Relaxed structures from a DFT study of gaseous Al(Me-amd); name: (N,N'-dimethylacetamidinato)aluminium

They can include metastable forms and fragments. An ion may have rearranged or come apart. Learned potentials proposed many of the starting structures.

The neutral form of Al(Me-amd) (1 Al, 4 C, 9 H and 2 N atoms, singlet), relaxed in ωB97X-D3(BJ):
16
pbc="F F F"
Al 0.349 -1.451 -2.114
C 0.447 1.811 -1.635
N 0.318 0.409 -1.315
C 0.034 -0.066 -0.11
C -0.204 0.755 1.127
N -0.029 -1.393 -0.133
C -0.329 -2.196 1.028
H -0.48 2.381 -1.443
H 0.673 1.907 -2.707
H 1.27 2.301 -1.082
H 0.464 0.416 1.933
H -1.238 0.605 1.474
H -0.039 1.825 0.95
H -1.317 -1.961 1.465
H 0.426 -2.087 1.828
H -0.344 -3.256 0.733

The cation of Al(Me-amd) (1 Al, 4 C, 9 H and 2 N atoms, charge +1, doublet), relaxed in ωB97X-D3(BJ):
16
pbc="F F F"
Al 0.354 -1.338 -1.938
C 0.457 1.827 -1.667
N 0.311 0.419 -1.323
C 0.021 -0.06 -0.105
C -0.206 0.756 1.12
N -0.043 -1.402 -0.125
C -0.338 -2.231 1.034
H -0.475 2.383 -1.484
H 0.693 1.903 -2.736
H 1.279 2.294 -1.104
H 0.498 0.44 1.905
H -1.223 0.565 1.497
H -0.085 1.829 0.931
H -1.329 -1.998 1.451
H 0.422 -2.104 1.82
H -0.336 -3.284 0.726

The anion of Al(Me-amd) (1 Al, 4 C, 9 H and 2 N atoms, charge -1, doublet), relaxed in ωB97X-D3(BJ):
16
pbc="F F F"
Al -0.09 -1.329 -2.024
C 0.522 1.78 -1.642
N 0.3 0.409 -1.312
C 0.246 -0.037 0.005
C -0.378 0.79 1.096
N 0.003 -1.402 -0.109
C -0.144 -2.247 1.032
H -0.266 2.47 -1.266
H 0.543 1.891 -2.741
H 1.492 2.168 -1.256
H -0.213 0.344 2.09
H -1.485 0.87 0.944
H 0.028 1.814 1.114
H -1.003 -1.979 1.686
H 0.759 -2.255 1.685
H -0.311 -3.286 0.698
